Relaxed structures: Fm-3m Ir(111) on R-3 Mo3Te4(11-20)

11 cells of Ir(111) on 1 of Mo3Te4(11-20), with [21-3] along [1-10-1]; the film is strained by +0.8% and −1.0% in the plane and +0.2% along its normal. The learned potential PET-MAD placed the film on the substrate, for up to three pairs of terminations. DFT then relaxed up to 6 Å on each side of the interface, with the rest of the substrate held and the rest of the film rigid, and the same atoms of each slab alone.

The interface (66 Ir, 18 Mo and 24 Te atoms), relaxed in r2SCAN+rVV10:
108
Lattice="7.114 0 0 -0.62 9.8195 0 0 0 43.2" pbc="T T F"
Te 2.514 4.142 7.597
Te 6.003 4.375 8.827
Mo 3.729 5.942 9.279
Te 1.45 7.411 9.395
Mo 3.66 3.319 9.942
Mo 1.475 4.766 10.12
Te 1.389 2.052 10.737
Te 5.126 7.784 10.732
Mo 5.035 5.119 11.411
Mo 2.807 6.583 11.649
Te 5.14 2.417 12.075
Mo 2.715 3.883 12.306
Te 0.486 5.514 12.636
Te 2.109 9.146 12.697
Te 4.059 5.597 13.963
Te 5.692 9.222 14.033
Mo 4.069 1.028 14.358
Te 1.68 2.466 14.55
Mo 3.361 8.173 15.006
Mo 1.14 9.642 15.248
Te 5.437 2.843 15.895
Te 1.057 6.977 15.895
Mo 5.354 0.178 16.543
Mo 3.133 1.647 16.785
Te 4.814 7.353 17.24
Mo 2.425 8.792 17.433
Te 0.801 0.597 17.757
Te 2.434 4.222 17.827
Te 4.395 0.686 19.09
Te 5.889 4.336 19.298
Mo 3.718 5.911 19.576
Te 1.395 7.404 19.675
Mo 3.563 3.224 20.165
Mo 1.375 4.753 20.272
Te 1.125 2.085 20.808
Te 4.972 7.716 21.16
Mo 4.784 4.955 21.965
Mo 2.763 6.536 22.178
Te 4.883 2.155 22.362
Mo 2.367 3.79 22.485
Te 0.182 5.768 22.495
Te 1.783 9.37 22.499
Ir 4.463 6.262 24.44
Ir 3.553 0.877 24.471
Ir 1.453 2.634 24.63
Ir 4.033 3.58 24.562
Ir 6.522 4.43 24.615
Ir 1.979 5.366 24.61
Ir 2.458 7.992 24.616
Ir 0.35 9.796 24.617
Ir 6.113 1.754 24.66
Ir -0.131 7.143 24.69
Ir 4.99 8.882 24.661
Ir 6.579 0.282 26.811
Ir 2.018 1.165 26.808
Ir 4.525 2.07 26.797
Ir -0.052 2.971 26.82
Ir 2.489 3.837 26.806
Ir 5.004 4.757 26.804
Ir 0.429 5.623 26.826
Ir 2.961 6.529 26.82
Ir 5.482 7.412 26.816
Ir 0.914 8.312 26.821
Ir 3.438 9.217 26.798
Ir 5.054 0.592 29.023
Ir 0.475 1.476 29
Ir 3.005 2.367 29.007
Ir 5.534 3.274 29.008
Ir 0.955 4.156 29.008
Ir 3.482 5.039 29.015
Ir 6.008 5.953 29.012
Ir 1.433 6.836 29.002
Ir 3.959 7.734 29.012
Ir 6.493 8.627 29.018
Ir 1.913 9.508 29.015
Ir 3.529 0.889 31.222
Ir 6.059 1.782 31.222
Ir 1.476 2.675 31.222
Ir 4.006 3.567 31.222
Ir 6.537 4.46 31.222
Ir 1.954 5.353 31.222
Ir 4.484 6.245 31.222
Ir -0.099 7.138 31.222
Ir 2.431 8.031 31.222
Ir 4.962 8.923 31.222
Ir 0.378 9.816 31.222
Ir 6.579 0.304 33.422
Ir 1.996 1.196 33.422
Ir 4.527 2.089 33.422
Ir -0.057 2.982 33.422
Ir 2.474 3.874 33.422
Ir 5.004 4.767 33.422
Ir 0.421 5.66 33.422
Ir 2.951 6.553 33.422
Ir 5.482 7.445 33.422
Ir 0.898 8.338 33.422
Ir 3.429 9.231 33.422
Ir 5.05 0.611 35.586
Ir 0.467 1.503 35.586
Ir 2.997 2.396 35.586
Ir 5.528 3.289 35.586
Ir 0.944 4.181 35.586
Ir 3.475 5.074 35.586
Ir 6.005 5.967 35.586
Ir 1.422 6.859 35.586
Ir 3.952 7.752 35.586
Ir 6.483 8.645 35.586
Ir 1.9 9.537 35.586

The slab of R-3 Mo3Te4(11-20) alone (18 Mo and 24 Te atoms), relaxed in r2SCAN+rVV10:
42
Lattice="7.114 0 0 -0.62 9.8195 0 0 0 30.24" pbc="T T F"
Te 2.514 4.142 6.822
Te 6.003 4.375 8.053
Mo 3.729 5.942 8.505
Te 1.45 7.411 8.62
Mo 3.66 3.319 9.167
Mo 1.475 4.766 9.346
Te 1.389 2.052 9.962
Te 5.126 7.784 9.958
Mo 5.035 5.119 10.636
Mo 2.807 6.583 10.875
Te 5.14 2.417 11.301
Mo 2.715 3.883 11.531
Te 0.486 5.514 11.862
Te 2.109 9.146 11.923
Te 4.059 5.597 13.189
Te 5.692 9.222 13.259
Mo 4.069 1.028 13.583
Te 1.68 2.466 13.776
Mo 3.361 8.173 14.231
Mo 1.14 9.642 14.473
Te 5.437 2.843 15.121
Te 1.057 6.977 15.121
Mo 5.354 0.178 15.768
Mo 3.133 1.647 16.01
Te 4.814 7.353 16.466
Mo 2.425 8.792 16.658
Te 0.801 0.597 16.983
Te 2.434 4.222 17.053
Te 4.4 0.687 18.319
Te 6.039 4.355 18.353
Mo 3.759 5.943 18.693
Te 1.384 7.451 19.027
Mo 3.69 3.256 19.309
Mo 1.481 4.739 19.59
Te 1.385 2.101 20.349
Te 5.064 7.755 20.322
Mo 5.092 5.045 20.819
Mo 2.828 6.482 21.117
Te 5.077 2.42 21.578
Mo 2.82 3.888 21.753
Te 0.53 5.398 22.209
Te 4.056 5.667 23.393

The strained slab of Fm-3m Ir(111) alone (66 Ir atoms), relaxed in r2SCAN+rVV10:
66
Lattice="7.114 0 0 -0.62 9.8195 0 0 0 24" pbc="T T F"
Ir 3.534 0.861 6.546
Ir 6.065 1.754 6.546
Ir 1.481 2.646 6.546
Ir 4.012 3.539 6.546
Ir 6.542 4.432 6.546
Ir 1.959 5.325 6.546
Ir 4.49 6.217 6.546
Ir -0.094 7.11 6.546
Ir 2.437 8.003 6.546
Ir 4.967 8.895 6.546
Ir 0.384 9.788 6.546
Ir 6.596 0.273 8.703
Ir 2.012 1.166 8.703
Ir 4.543 2.058 8.703
Ir -0.041 2.951 8.703
Ir 2.49 3.844 8.703
Ir 5.02 4.736 8.703
Ir 0.437 5.629 8.703
Ir 2.967 6.522 8.703
Ir 5.498 7.415 8.703
Ir 0.915 8.307 8.703
Ir 3.445 9.2 8.703
Ir 5.056 0.586 10.909
Ir 0.472 1.478 10.909
Ir 3.003 2.371 10.909
Ir 5.533 3.264 10.909
Ir 0.95 4.156 10.909
Ir 3.48 5.049 10.909
Ir 6.011 5.942 10.909
Ir 1.427 6.834 10.909
Ir 3.958 7.727 10.909
Ir 6.488 8.62 10.909
Ir 1.905 9.512 10.909
Ir 3.536 0.879 13.119
Ir 6.066 1.772 13.119
Ir 1.483 2.665 13.119
Ir 4.013 3.557 13.119
Ir 6.544 4.45 13.119
Ir 1.96 5.343 13.119
Ir 4.491 6.235 13.119
Ir -0.092 7.128 13.119
Ir 2.438 8.021 13.119
Ir 4.968 8.913 13.119
Ir 0.385 9.806 13.119
Ir 6.586 0.294 15.32
Ir 2.003 1.187 15.32
Ir 4.533 2.079 15.32
Ir -0.05 2.972 15.32
Ir 2.48 3.865 15.32
Ir 5.011 4.757 15.32
Ir 0.428 5.65 15.32
Ir 2.958 6.543 15.32
Ir 5.489 7.435 15.32
Ir 0.905 8.328 15.32
Ir 3.436 9.221 15.32
Ir 5.057 0.601 17.483
Ir 0.473 1.493 17.483
Ir 3.004 2.386 17.483
Ir 5.535 3.279 17.483
Ir 0.951 4.171 17.483
Ir 3.482 5.064 17.483
Ir 6.012 5.957 17.483
Ir 1.429 6.849 17.483
Ir 3.959 7.742 17.483
Ir 6.49 8.635 17.483
Ir 1.906 9.528 17.483
